Relaxed point defects in Te4Al3Ga (P3m1)

Each is one defect in a periodic cell, named by the atoms that it adds and removes. Nearby atoms may have rearranged, and its site needn't be the most stable one. Unless it was free, the lattice is the bulk crystal's, which may come from another functional.

One Ga vacancy (Al21Ga6Te28, charge +1), relaxed in r2SCAN+rVV10:
55
Lattice="8.1608 7.0674 0 -2.0402 10.6011 0 0 0 17.1901" pbc="T T T"
Te -0.009 2.359 0.163
Te 2.031 5.891 0.167
Te 6.119 5.892 0.167
Te -0.013 9.433 0.16
Te 4.087 9.43 0.178
Te 2.024 12.96 0.169
Te 6.115 12.969 0.181
Al 2.014 3.537 1.437
Al -0.014 7.083 1.433
Al 4.065 7.068 1.423
Al 8.144 7.077 1.436
Al 2.021 10.603 1.425
Al 6.116 10.614 1.439
Al 4.056 14.14 1.437
Al 2.01 3.513 4.003
Al -0.013 7.08 4.002
Al 4.071 7.052 3.987
Al 8.148 7.059 4.005
Al 2.032 10.591 3.992
Al 6.131 10.59 4.017
Al 4.044 14.132 4.006
Te 2.032 5.883 5.24
Te 4.088 9.41 5.243
Te -0.004 2.336 5.292
Te 6.111 5.885 5.259
Te 0.004 9.424 5.265
Te 2.021 12.937 5.264
Te 6.11 12.962 5.254
Te 6.128 15.24 8.384
Te 0.017 4.567 8.491
Te 4.039 4.616 8.482
Te 2.129 8.212 8.499
Te 4.048 11.639 8.45
Te 6.379 7.974 9.075
Te -0.252 11.452 9.14
Ga 0.009 7.014 9.568
Ga 4.142 14.054 9.594
Ga 2.05 3.467 9.817
Ga 4.056 6.943 9.827
Ga 6.108 10.561 9.768
Ga 2.124 10.517 9.866
Al 0.032 0.34 11.309
Al 0.052 7.15 12.057
Al 4.083 14.188 12.07
Al 2.081 3.617 12.291
Al 4.088 7.12 12.299
Al 2.085 10.68 12.337
Al 6.11 10.691 12.256
Te 6.133 15.685 12.83
Te 6.268 8.271 13.274
Te -0.138 11.795 13.3
Te -0.01 4.861 13.424
Te 4.151 4.747 13.495
Te 2.01 8.289 13.497
Te 4.12 11.933 13.508

One Ga vacancy (Al21Ga6Te28, charge -1), loosely relaxed in r2SCAN+rVV10:
55
Lattice="8.1608 7.0674 0 -2.0402 10.6011 0 0 0 17.1901" pbc="T T T"
Te -0.007 2.341 -0.001
Te 2.04 5.883 0.047
Te 6.13 5.884 0.002
Te -0.005 9.425 0.005
Te 4.09 9.415 0.036
Te 2.03 12.946 0.033
Te 6.117 12.962 0.039
Al 2.011 3.516 1.299
Al -0.011 7.082 1.301
Al 4.09 7.055 1.299
Al 8.151 7.064 1.296
Al 2.025 10.586 1.301
Al 6.126 10.597 1.302
Al 4.06 14.142 1.302
Al 2.01 3.523 3.861
Al -0.007 7.079 3.861
Al 4.088 7.05 3.86
Al 8.151 7.063 3.865
Al 2.029 10.584 3.865
Al 6.122 10.599 3.866
Al 4.06 14.136 3.867
Te 2.04 5.885 5.117
Te 4.091 9.405 5.125
Te 2.021 12.945 5.125
Te 6.122 12.965 5.126
Te -0.007 2.343 5.154
Te 6.129 5.882 5.153
Te -0.005 9.423 5.15
Te 4.079 11.784 8.54
Te -0.011 4.724 8.587
Te 4.073 4.699 8.612
Te 2.065 8.28 8.597
Te 6.291 8.159 9.027
Te 6.118 15.508 9.028
Te -0.162 11.666 9.056
Ga 2.034 3.604 9.931
Ga 0.083 7.043 9.915
Ga 4.038 7.043 9.92
Ga 2.138 10.6 9.939
Ga 6.105 10.683 9.916
Ga 4.05 14.071 9.92
Al -2.021 10.581 10.939
Al 2.05 3.573 12.403
Al 0.06 7.06 12.391
Al 4.057 7.063 12.392
Al 2.108 10.618 12.409
Al 6.111 10.65 12.396
Al 4.078 14.088 12.398
Te 6.303 8.149 13.201
Te -0.166 11.671 13.206
Te 6.128 15.545 13.174
Te -0.007 4.733 13.687
Te 4.087 4.708 13.675
Te 2.067 8.27 13.694
Te 4.095 11.783 13.744

One Al vacancy (Al20Ga7Te28, charge -1), relaxed in r2SCAN+rVV10:
55
Lattice="8.1608 7.0674 0 -2.0402 10.6011 0 0 0 17.1901" pbc="T T T"
Te -0.001 2.146 0.42
Te 6.296 6.015 0.442
Te -0.183 9.524 0.426
Al 2.066 3.595 1.238
Al 0.016 7 1.242
Al 3.995 7.074 1.249
Al 6.049 10.627 1.24
Al 2.082 10.621 1.251
Al 4.08 14.082 1.251
Al 8.134 7.086 2.53
Al 2.069 3.602 3.794
Al 0.029 6.992 3.804
Al 3.986 7.062 3.798
Al 2.089 10.615 3.801
Al 6.041 10.624 3.793
Al 4.085 14.072 3.798
Te -0.001 2.137 4.589
Te 6.291 6.008 4.598
Te -0.176 9.514 4.617
Te 4.062 9.39 5.128
Te 6.14 12.942 5.12
Te 2.04 12.969 5.1
Te 2.039 5.881 5.195
Te 0.003 4.702 8.61
Te 4.097 4.727 8.605
Te 6.127 8.243 8.58
Te 2.026 8.258 8.608
Te -0.013 11.784 8.579
Te 4.082 11.787 8.627
Te 6.128 15.33 8.577
Ga 2.067 3.528 9.869
Ga -0.001 7.069 9.87
Ga 4.097 7.085 9.87
Ga -2.03 10.605 9.872
Ga 2.033 10.615 9.872
Ga 6.135 10.585 9.875
Ga 4.113 14.154 9.874
Al 2.062 3.525 12.352
Al -0.003 7.068 12.351
Al 4.093 7.083 12.352
Al -2.029 10.602 12.356
Al 2.034 10.615 12.351
Al 6.128 10.585 12.354
Al 4.108 14.143 12.354
Te 0.003 4.703 13.601
Te 4.094 4.723 13.604
Te 6.127 8.241 13.635
Te 2.029 8.257 13.603
Te -0.007 11.781 13.638
Te 4.08 11.78 13.602
Te 6.126 15.323 13.637
Te 2.04 5.891 17.056
Te 4.056 9.404 17.106
Te 2.047 12.967 17.126
Te 6.127 12.95 17.108

One Al vacancy (Al20Ga7Te28, charge -3), relaxed in r2SCAN+rVV10:
55
Lattice="8.1608 7.0674 0 -2.0402 10.6011 0 0 0 17.1901" pbc="T T T"
Te 2.035 5.886 0.015
Al 2.034 3.516 1.269
Al -0.027 7.072 1.269
Al 4.079 7.077 1.266
Al 8.148 7.064 1.256
Al 2.028 10.605 1.268
Al 6.107 10.601 1.268
Al 4.071 14.132 1.265
Al 2.034 3.523 3.832
Al -0.02 7.064 3.832
Al 4.073 7.071 3.83
Al 8.146 7.064 3.825
Al 2.029 10.604 3.833
Al 6.101 10.601 3.835
Al 4.072 14.124 3.831
Te -0.004 2.352 5.1
Te 2.038 5.886 5.093
Te 6.117 5.883 5.1
Te -0.006 9.42 5.1
Te 4.074 9.417 5.114
Te 2.038 12.956 5.117
Te 6.122 12.954 5.119
Te 0.02 4.688 8.64
Te 4.093 4.745 8.632
Te 2.006 8.248 8.647
Te 6.124 8.24 8.573
Te -0.007 11.773 8.59
Te 4.1 11.786 8.625
Te 6.121 15.358 8.632
Ga 2.095 3.475 9.872
Ga -0.057 7.067 9.883
Ga 4.127 7.127 9.874
Ga 6.133 10.537 9.872
Ga 2.019 10.649 9.868
Ga 4.139 14.159 9.876
Ga 0.01 0.054 10.554
Al 2.088 3.434 12.358
Al -0.092 7.081 12.364
Al 4.149 7.133 12.363
Al 6.123 10.488 12.366
Al 1.984 10.662 12.362
Al 4.167 14.165 12.366
Te 0.013 4.679 13.526
Te 4.09 4.731 13.542
Te 2.009 8.248 13.528
Te 4.095 11.774 13.549
Te 6.117 15.375 13.547
Te 6.134 8.218 13.607
Te -0.032 11.753 13.567
Te -0.004 2.355 17.174
Te 6.116 5.885 17.17
Te 0.001 9.422 17.172
Te 4.074 9.427 17.171
Te 2.042 12.955 17.166
Te 6.117 12.952 17.168

One Al vacancy (Al20Ga7Te28, charge -2, atomic moments summing to 0.6 μB), loosely relaxed in r2SCAN+rVV10:
55
Lattice="8.1608 7.0674 0 -2.0402 10.6011 0 0 0 17.1901" pbc="T T T"
Te 2.037 5.887 0.009
Al 2.018 3.52 1.266
Al -0.019 7.078 1.264
Al 4.083 7.066 1.263
Al 8.147 7.065 1.255
Al 2.024 10.59 1.267
Al 6.115 10.599 1.264
Al 4.061 14.138 1.264
Al 2.018 3.526 3.829
Al -0.013 7.071 3.827
Al 4.076 7.059 3.826
Al 8.147 7.064 3.823
Al 2.027 10.593 3.833
Al 6.111 10.601 3.83
Al 4.061 14.133 3.831
Te -0.008 2.346 5.11
Te 2.037 5.887 5.094
Te 6.122 5.885 5.11
Te -0.009 9.421 5.108
Te 4.084 9.411 5.101
Te 2.025 12.95 5.104
Te 6.118 12.962 5.1
Te 4.096 11.786 8.542
Te 0.005 4.703 8.587
Te 4.096 4.734 8.586
Te 2.036 8.257 8.59
Te 6.197 8.214 8.806
Te -0.039 11.74 8.778
Te 6.124 15.399 8.799
Ga 2.08 3.562 9.872
Ga 0.03 7.041 9.889
Ga 4.066 7.079 9.896
Ga 2.108 10.613 9.881
Ga 6.115 10.638 9.894
Ga 4.082 14.102 9.883
Ga -1.98 10.606 10.611
Al 2.076 3.513 12.35
Al -0.031 7.056 12.368
Al 4.085 7.11 12.377
Al 2.054 10.635 12.361
Al 6.099 10.577 12.381
Al 4.114 14.117 12.37
Te -0.133 11.696 13.272
Te 6.11 15.446 13.33
Te 6.196 8.197 13.395
Te 0.006 4.691 13.591
Te 4.085 4.723 13.591
Te 2.011 8.262 13.597
Te 4.077 11.783 13.647
Te -0.006 2.348 17.16
Te 6.121 5.885 17.16
Te -0.006 9.425 17.16
Te 4.082 9.421 17.178
Te 2.03 12.947 17.18
Te 6.114 12.959 17.18

One Te vacancy (Al21Ga7Te27, charge +2), relaxed in r2SCAN+rVV10:
55
Lattice="8.1608 7.0674 0 -2.0402 10.6011 0 0 0 17.1901" pbc="T T T"
Al 2.027 3.533 1.246
Al -0.011 7.073 1.246
Al 6.114 10.598 1.25
Al 4.063 14.132 1.247
Al 4.07 7.069 1.251
Al 8.153 7.07 1.259
Al 2.031 10.604 1.256
Al 2.029 3.535 3.811
Al -0.01 7.078 3.811
Al 4.066 7.07 3.815
Al 8.154 7.071 3.823
Al 2.034 10.601 3.822
Al 6.123 10.596 3.815
Al 4.056 14.126 3.812
Te 0.01 2.354 5.094
Te 2.033 5.891 5.075
Te 6.116 5.884 5.071
Te 0.001 9.429 5.093
Te 4.088 9.424 5.08
Te 2.025 12.953 5.091
Te 6.119 12.958 5.067
Te 0.019 4.712 8.535
Te 4.083 4.686 8.518
Te 6.131 8.247 8.539
Te 2.01 8.27 8.515
Te 4.115 11.804 8.544
Te 6.113 15.314 8.533
Ga 4.065 7.063 9.848
Ga 0 7.114 9.887
Ga 6.182 10.593 9.896
Ga 4.067 14.129 9.898
Ga 2.056 4.055 10.018
Ga 7.739 6.808 10.022
Ga 2.494 10.373 10.004
Al -0.001 7.069 12.381
Al 4.08 7.066 12.362
Al 6.141 10.608 12.386
Al 4.094 14.135 12.391
Al 2.057 3.607 12.466
Al 8.119 7.041 12.47
Al 2.102 10.572 12.456
Te 0.006 11.789 13.53
Te 2.037 8.216 13.649
Te 6.085 8.263 13.646
Te -0.018 4.733 13.668
Te 4.116 4.739 13.663
Te 4.107 11.79 13.659
Te 6.124 15.294 13.672
Te -0.001 2.35 17.168
Te 2.039 5.89 17.173
Te 6.122 5.891 17.182
Te -0.001 9.433 17.175
Te 4.076 9.426 17.177
Te 2.033 12.953 17.167
Te 6.116 12.955 17.179

One Te vacancy (Al21Ga7Te27, charge -2), loosely relaxed in r2SCAN+rVV10:
55
Lattice="8.1608 7.0674 0 -2.0402 10.6011 0 0 0 17.1901" pbc="T T T"
Te 4.085 9.422 0.044
Te -0.015 2.347 0.054
Te 2.032 5.892 0.071
Te 6.119 5.889 0.053
Te -0.013 9.416 0.059
Te 2.053 12.957 0.062
Te 6.114 12.954 0.067
Al 2.024 3.524 1.323
Al 4.074 7.071 1.339
Al 8.143 7.064 1.348
Al 2.03 10.593 1.324
Al 6.107 10.597 1.348
Al -0.022 7.069 1.354
Al 4.071 14.14 1.352
Al 2.015 3.526 3.88
Al -0.018 7.061 3.918
Al 4.067 7.059 3.905
Al 8.139 7.055 3.914
Al 2.04 10.585 3.885
Al 6.107 10.599 3.914
Al 4.058 14.13 3.914
Te 0.002 2.346 5.177
Te 2.034 5.872 5.166
Te 6.105 5.877 5.187
Te 0.005 9.429 5.173
Te 4.083 9.41 5.175
Te 2.008 12.941 5.151
Te 6.107 12.955 5.184
Te 3.868 4.521 8.65
Te -0.142 4.698 8.572
Te 2.051 8.226 8.592
Te 3.819 11.801 8.609
Te 6.186 15.531 8.64
Te 6.212 8.14 8.708
Ga 5.913 10.558 9.737
Ga 1.668 3.122 9.796
Ga 4.058 6.953 9.79
Ga -0.026 7.074 9.783
Ga 1.561 10.582 9.842
Ga -0.939 11.196 9.773
Ga 4.09 14.198 9.771
Al -1.774 10.732 12.111
Al 6.107 10.634 12.216
Al 2.035 3.502 12.272
Al 4.098 7.044 12.261
Al 0.067 7.072 12.265
Al 2.08 10.631 12.312
Al 4.126 14.157 12.255
Te 6.216 8.228 13.375
Te 6.174 15.415 13.418
Te -0.027 4.719 13.538
Te 4.105 4.704 13.537
Te 2.086 8.232 13.592
Te 4.144 11.821 13.588
Te 0.089 11.831 13.74

One Te vacancy (Al21Ga7Te27, charge +1, atomic moments summing to 0.3 μB), relaxed in r2SCAN+rVV10:
55
Lattice="8.1608 7.0674 0 -2.0402 10.6011 0 0 0 17.1901" pbc="T T T"
Al 2.025 3.534 1.249
Al 4.068 7.069 1.249
Al -0.016 7.071 1.257
Al 8.149 7.071 1.253
Al 2.031 10.6 1.253
Al 6.107 10.602 1.257
Al 4.065 14.136 1.26
Al 2.021 3.535 3.809
Al -0.015 7.077 3.819
Al 4.068 7.074 3.81
Al 8.141 7.071 3.814
Al 2.034 10.6 3.813
Al 6.115 10.597 3.821
Al 4.056 14.13 3.822
Te 0.004 2.35 5.09
Te 2.037 5.893 5.07
Te 6.109 5.888 5.078
Te -0.005 9.438 5.078
Te 4.081 9.424 5.084
Te 2.018 12.95 5.082
Te 6.116 12.956 5.077
Te 0.049 4.671 8.574
Te 4.053 4.651 8.563
Te 6.161 8.208 8.613
Te 2.007 8.273 8.555
Te 4.069 11.823 8.596
Te 6.154 15.342 8.583
Ga 4.039 7.049 9.847
Ga 0.021 7.073 9.875
Ga 2.181 10.54 9.943
Ga 6.144 10.597 9.867
Ga 4.102 14.174 9.889
Ga 2.059 3.798 10.015
Ga 6.038 17.594 9.971
Al 4.066 7.058 12.341
Al 6.127 10.609 12.349
Al 0.022 7.051 12.364
Al -2.005 10.606 12.445
Al 2.049 10.603 12.428
Al 4.1 14.157 12.371
Al 2.06 3.527 12.478
Te -0.019 4.711 13.644
Te 2.041 8.234 13.634
Te 6.099 8.25 13.59
Te 4.094 11.8 13.62
Te 6.144 15.299 13.637
Te 4.108 4.732 13.652
Te 0.017 11.775 13.683
Te -0.008 2.357 17.174
Te 2.031 5.891 17.176
Te 6.121 5.889 17.178
Te -0.003 9.424 17.179
Te 4.079 9.424 17.173
Te 2.037 12.956 17.179
Te 6.113 12.958 17.182

One Te vacancy (Al21Ga7Te27, charge -1, atomic moments summing to 0.5 μB), relaxed in r2SCAN+rVV10:
55
Lattice="8.1608 7.0674 0 -2.0402 10.6011 0 0 0 17.1901" pbc="T T T"
Te 6.115 5.883 0.039
Te 4.081 9.417 0.029
Te 6.109 12.948 0.049
Te -0.02 2.346 0.054
Te 2.027 5.887 0.051
Te -0.015 9.41 0.055
Te 2.05 12.953 0.058
Al 2.022 3.524 1.313
Al -0.024 7.06 1.334
Al 4.069 7.065 1.318
Al 8.137 7.058 1.333
Al 2.03 10.587 1.314
Al 6.098 10.597 1.334
Al 4.071 14.137 1.339
Al 2.015 3.528 3.872
Al -0.021 7.06 3.899
Al 4.068 7.058 3.885
Al 8.135 7.051 3.898
Al 2.039 10.584 3.875
Al 6.106 10.597 3.901
Al 4.057 14.123 3.903
Te 2.034 5.879 5.147
Te 2.007 12.936 5.144
Te 0.001 2.341 5.159
Te 6.102 5.872 5.171
Te 0.003 9.426 5.154
Te 4.081 9.407 5.161
Te 6.11 12.952 5.174
Te 3.908 4.541 8.64
Te -0.052 4.654 8.581
Te 2.077 8.275 8.594
Te 3.895 11.824 8.631
Te 6.254 15.525 8.642
Te 6.296 8.137 8.705
Ga 1.805 3.138 9.841
Ga 4.098 6.98 9.803
Ga 0.045 7.055 9.793
Ga 5.995 10.562 9.762
Ga 1.579 10.697 9.795
Ga -1.173 11.093 9.809
Ga 4.13 14.237 9.788
Al 6.096 10.623 12.237
Al -1.837 10.708 12.218
Al 2.021 3.461 12.337
Al 0.046 7.061 12.269
Al 4.087 7.05 12.27
Al 1.968 10.671 12.31
Al 4.11 14.182 12.262
Te 6.174 8.234 13.429
Te -0.035 4.714 13.542
Te 4.075 4.707 13.542
Te 2.063 8.269 13.538
Te 4.078 11.816 13.519
Te 6.163 15.382 13.465
Te 0.039 11.82 13.799

One interstitial Ga atom (Al21Ga8Te28, charge +3), relaxed in r2SCAN+rVV10:
57
Lattice="8.1608 7.0674 0 -2.0402 10.6011 0 0 0 17.1901" pbc="T T T"
Te 2.044 12.955 0.038
Al 1.99 3.55 1.188
Al 4.086 7.067 1.234
Al 8.152 7.071 1.23
Al 2.035 10.547 1.18
Al 6.114 10.594 1.234
Al 4.118 14.165 1.182
Al -0.014 7.07 1.271
Al 1.838 3.653 3.743
Al 2.03 10.365 3.737
Al 4.273 14.244 3.738
Al -0.01 7.067 3.849
Al 4.085 7.055 3.802
Al 8.154 7.084 3.8
Al 6.092 10.597 3.802
Te 2.042 12.954 4.625
Te -0.017 2.358 5.105
Te 2.058 5.901 5.122
Te 6.129 5.895 5.107
Te -0.021 9.432 5.12
Te 4.084 9.407 5.111
Te 6.124 12.933 5.122
Ga 2.056 12.978 7.264
Te 6.128 8.251 8.53
Te 0.073 4.738 8.565
Te 1.989 8.292 8.575
Te 6.107 15.259 8.591
Te 4.094 4.65 8.806
Te 0.052 11.826 8.761
Te 4.029 11.811 8.814
Ga 0.015 7.065 9.921
Ga 4.06 7.255 9.86
Ga 6.31 10.554 9.864
Ga 6.014 17.571 9.865
Ga 1.963 3.581 10.058
Ga 2.025 10.509 10.061
Ga 4.183 14.177 10.08
Al 4.068 7.026 12.368
Al 0.016 7.056 12.412
Al -1.974 10.613 12.376
Al 6.118 10.637 12.373
Al 2.016 3.545 12.526
Al 2.041 10.573 12.527
Al 4.118 14.145 12.545
Te 6.121 8.238 13.514
Te -0.054 4.722 13.694
Te 4.077 4.737 13.688
Te 2.062 8.192 13.678
Te -0.013 11.774 13.707
Te 4.104 11.756 13.691
Te 6.169 15.362 13.672
Te -0.017 2.344 17.136
Te 6.127 5.908 17.131
Te 4.101 9.412 17.14
Te 2.036 5.912 17.175
Te -0.019 9.403 17.153
Te 6.142 12.947 17.161

One interstitial Ga atom (Al21Ga8Te28, charge -1), loosely relaxed in r2SCAN+rVV10:
57
Lattice="8.1608 7.0674 0 -2.0402 10.6011 0 0 0 17.1901" pbc="T T T"
Te 3.972 9.485 0.002
Te 2 12.892 0.039
Al 8.027 7.006 1.134
Al 6.087 10.6 1.14
Al 1.973 3.545 1.241
Al -0.04 7.118 1.216
Al 4.018 7.108 1.213
Al 4.051 14.199 1.212
Al 3.432 11.393 1.936
Ga 0.466 11.31 2.023
Al 8.109 7.073 3.7
Al 5.912 10.652 3.675
Al 4.02 14.065 3.744
Al 1.965 3.468 3.775
Al -0.033 7.048 3.774
Al 4.048 7.002 3.785
Al 2.008 10.633 3.987
Te -0.118 2.356 4.957
Te 6.096 5.863 5.047
Te 6.083 12.941 5.019
Te 1.996 5.865 5.052
Te 4.062 9.346 5.102
Te -0.106 9.394 5.07
Te 1.982 13.028 5.157
Te -0.01 4.701 8.589
Te 4.069 4.714 8.602
Te 2.027 8.233 8.604
Te 6.109 8.233 8.599
Te -0.016 11.768 8.596
Te 4.069 11.768 8.613
Te 6.107 15.3 8.605
Ga 2.041 3.525 9.861
Ga 0 7.05 9.87
Ga 4.083 7.061 9.879
Ga 2.033 10.589 9.87
Ga 6.129 10.585 9.866
Ga 4.076 14.129 9.871
Ga 6.119 17.658 9.87
Al 2.031 3.516 12.341
Al 2.039 10.59 12.349
Al 6.115 10.589 12.347
Al 0 7.051 12.351
Al 4.076 7.054 12.362
Al 4.079 14.117 12.35
Al 6.115 17.657 12.352
Te -0.014 4.697 13.609
Te 4.063 4.686 13.606
Te 2.026 8.24 13.614
Te 6.108 8.242 13.615
Te -0.009 11.765 13.607
Te 4.069 11.767 13.616
Te 6.11 15.3 13.608
Te 5.975 5.921 17.016
Te -0.015 2.355 17.11
Te 1.994 5.91 17.135
Te 6.103 13.005 17.13
Te -0.047 9.455 17.173

One interstitial Ga atom (Al21Ga8Te28, charge -3), loosely relaxed in r2SCAN+rVV10:
57
Lattice="8.1608 7.0674 0 -2.0402 10.6011 0 0 0 17.1901" pbc="T T T"
Te -0.02 2.405 0.015
Te 2.023 5.935 0.021
Te 6.12 5.918 0.02
Te 4.078 9.431 0.002
Te -0.016 9.477 0.008
Te 2.026 12.988 0.032
Al 2.017 3.57 1.294
Al -0.02 7.113 1.286
Al 4.061 7.082 1.304
Al 8.14 7.109 1.292
Al 2.04 10.606 1.285
Al 6.075 10.644 1.286
Al 4.074 14.148 1.285
Al 2.038 3.559 3.847
Al -0.004 7.095 3.839
Al 8.147 7.087 3.844
Al 2.062 10.618 3.835
Al 6.094 10.628 3.835
Al 4.09 14.129 3.829
Al 4.072 7.079 3.859
Te 0.003 2.379 5.108
Te 2.034 5.909 5.131
Te 6.124 5.9 5.106
Te 0.013 9.452 5.102
Te 4.088 9.453 5.127
Te 2.048 12.981 5.101
Te 6.138 12.986 5.117
Te -0.191 4.668 8.528
Te 2.162 8.259 8.519
Te -0.077 11.8 8.472
Te 6.112 15.349 8.545
Te 6.027 8.162 8.591
Te 4.054 4.59 8.738
Te 4.061 11.905 8.686
Ga 0.078 7.111 9.689
Ga 1.86 3.547 9.779
Ga -2.034 10.595 9.818
Ga 4.043 6.975 9.912
Ga 5.978 10.51 9.875
Ga 0.897 9.957 10.316
Ga 5.515 13.441 10.453
Ga 2.504 13.043 10.586
Al 2.179 3.464 12.247
Al -0.097 7.124 12.18
Al -1.949 10.631 12.302
Al 6.101 10.738 12.336
Al 4.05 7.127 12.384
Al 2.073 10.798 12.371
Al 4.056 14.104 12.436
Te 0.063 4.758 13.46
Te 6.141 8.299 13.534
Te 1.981 8.286 13.561
Te 6.136 15.389 13.622
Te 4.047 4.776 13.656
Te -0.034 11.843 13.704
Te 4.138 11.785 13.831
Te 6.124 12.994 17.179

One interstitial Ga atom (Al21Ga8Te28, charge +2, atomic moments summing to 0.6 μB), relaxed in r2SCAN+rVV10:
57
Lattice="8.1608 7.0674 0 -2.0402 10.6011 0 0 0 17.1901" pbc="T T T"
Al 8.154 7.062 1.017
Al 2.036 3.527 1.16
Al -0.017 7.059 1.167
Al 4.067 7.079 1.164
Al 2.033 10.595 1.173
Al 6.104 10.595 1.174
Al 4.07 14.134 1.172
Al 8.159 7.066 3.541
Al 2.091 3.564 3.727
Al -0.008 6.998 3.73
Al 4.014 7.109 3.73
Al 2.081 10.637 3.739
Al 6.054 10.617 3.739
Al 4.086 14.075 3.739
Te 0.008 2.329 4.875
Te 6.144 5.91 4.876
Te -0.019 9.428 4.882
Te 2.042 5.884 5.044
Te 6.126 12.948 5.046
Te 2.045 12.963 5.043
Te 4.074 9.419 5.058
Ga -2.037 10.601 6.906
Te 2.065 8.244 8.647
Te 0.005 4.734 8.657
Te 4.068 4.706 8.659
Te 4.086 11.784 8.674
Te 6.155 8.237 8.828
Te -0.024 11.756 8.834
Te 6.117 15.35 8.831
Ga 2.033 3.601 9.972
Ga 4.053 7.019 9.973
Ga 0.085 7.06 9.968
Ga 2.117 10.549 9.979
Ga 6.15 10.679 9.977
Ga 4.026 14.108 9.977
Ga -2.028 10.602 10.193
Al 2.053 3.534 12.458
Al 0.018 7.073 12.453
Al 4.096 7.067 12.458
Al 2.058 10.596 12.464
Al 6.135 10.604 12.46
Al 4.096 14.139 12.463
Al -2.028 10.602 12.639
Te 0.006 4.717 13.686
Te 4.087 4.713 13.69
Te 2.048 8.241 13.694
Te 6.086 8.273 13.739
Te 0.048 11.805 13.74
Te 4.087 11.783 13.692
Te 6.13 15.266 13.742
Te -0.005 2.393 17.072
Te 2.037 5.888 17.115
Te 6.081 5.867 17.073
Te 0.035 9.396 17.07
Te 4.077 9.431 17.101
Te 2.046 12.946 17.111
Te 6.109 12.949 17.113

One interstitial Ga atom (Al21Ga8Te28, charge -2, atomic moments summing to 0.4 μB), loosely relaxed in r2SCAN+rVV10:
57
Lattice="8.1608 7.0674 0 -2.0402 10.6011 0 0 0 17.1901" pbc="T T T"
Te -0.011 2.392 0.012
Te 2.031 5.927 0.007
Te 6.111 5.922 0.014
Te 4.07 9.444 0.002
Te -0.005 9.458 0.002
Te 2.032 12.991 0.019
Te 6.121 12.991 0.003
Al 2.02 3.572 1.292
Al -0.012 7.104 1.29
Al 4.059 7.098 1.298
Al 8.148 7.099 1.288
Al 2.028 10.624 1.285
Al 6.093 10.636 1.282
Al 4.072 14.165 1.286
Al 2.041 10.627 3.845
Al 6.105 10.639 3.842
Al 4.079 14.156 3.844
Al 2.029 3.559 3.853
Al -0.002 7.088 3.852
Al 4.065 7.094 3.863
Al 8.148 7.092 3.85
Te -0.01 2.381 5.119
Te 2.04 5.905 5.141
Te 6.116 5.911 5.12
Te 0.004 9.448 5.112
Te 4.086 9.46 5.126
Te 2.046 12.984 5.114
Te 6.124 12.99 5.125
Te 2.172 8.227 8.508
Te -0.074 11.793 8.502
Te 6.11 15.358 8.531
Te -0.154 4.671 8.557
Te 6.031 8.163 8.585
Te 4.072 4.576 8.73
Te 4.083 11.869 8.675
Ga 0.064 7.127 9.697
Ga 1.897 3.542 9.802
Ga 8.151 7.063 9.818
Ga 4.059 6.961 9.911
Ga 6.011 10.504 9.874
Ga 0.957 9.957 10.267
Ga 5.508 13.449 10.418
Ga 2.529 13.029 10.57
Al -0.085 7.134 12.191
Al 2.142 3.494 12.277
Al -1.978 10.625 12.303
Al 6.104 10.723 12.332
Al 4.04 7.12 12.38
Al 2.033 10.807 12.361
Al 4.06 14.095 12.429
Te 0.04 4.774 13.48
Te 6.128 8.291 13.532
Te 1.982 8.303 13.559
Te 6.135 15.379 13.618
Te 4.045 4.769 13.651
Te -0.057 11.847 13.695
Te 4.117 11.771 13.791

One interstitial Al atom (Al22Ga7Te28, charge +1), relaxed in r2SCAN+rVV10:
57
Lattice="8.1608 7.0674 0 -2.0402 10.6011 0 0 0 17.1901" pbc="T T T"
Te 4.104 9.412 0.023
Te 6.106 12.976 -0.002
Te -0.019 2.363 0.096
Te -0.03 9.42 0.059
Te 2.045 12.949 0.073
Al 2.038 3.619 1.291
Al -0.032 7.046 1.308
Al 8.058 7.023 1.292
Al 4.062 7.065 1.314
Al 2.065 10.56 1.29
Al 6.078 10.653 1.313
Al 4.09 14.156 1.31
Al -0.038 11.774 2.678
Al 2.04 3.669 3.898
Al 8.015 6.999 3.906
Al -0.034 7.05 3.874
Al 4.059 7.065 3.888
Al 2.111 10.539 3.903
Al 6.082 10.664 3.865
Al 4.086 14.146 3.875
Te -0.01 2.364 5.071
Te -0.027 9.432 5.111
Te 2.03 12.943 5.105
Te 6.042 5.862 5.23
Te 2.023 5.951 5.218
Te 4.133 9.408 5.183
Te 6.109 12.981 5.188
Te 0.014 4.703 8.641
Te 4.094 4.699 8.646
Te 2.051 8.246 8.646
Te 6.144 8.243 8.646
Te 0.016 11.774 8.636
Te 4.092 11.779 8.641
Te 6.14 15.313 8.643
Ga 2.062 3.522 9.911
Ga 0.025 7.057 9.909
Ga 4.11 7.06 9.902
Ga -2.007 10.597 9.911
Ga 2.065 10.602 9.911
Ga 6.144 10.599 9.909
Ga 4.114 14.13 9.91
Al 2.061 3.521 12.387
Al 0.026 7.052 12.387
Al 4.106 7.055 12.383
Al -2.013 10.595 12.387
Al 2.059 10.598 12.388
Al 6.144 10.593 12.387
Al 4.107 14.125 12.388
Te 0.015 4.699 13.648
Te 4.094 4.699 13.64
Te 2.058 8.239 13.636
Te 6.136 8.237 13.639
Te 4.095 11.77 13.644
Te 6.14 15.307 13.639
Te 0.012 11.774 13.652
Te 2.032 5.929 17.186
Te 6.064 5.881 17.17
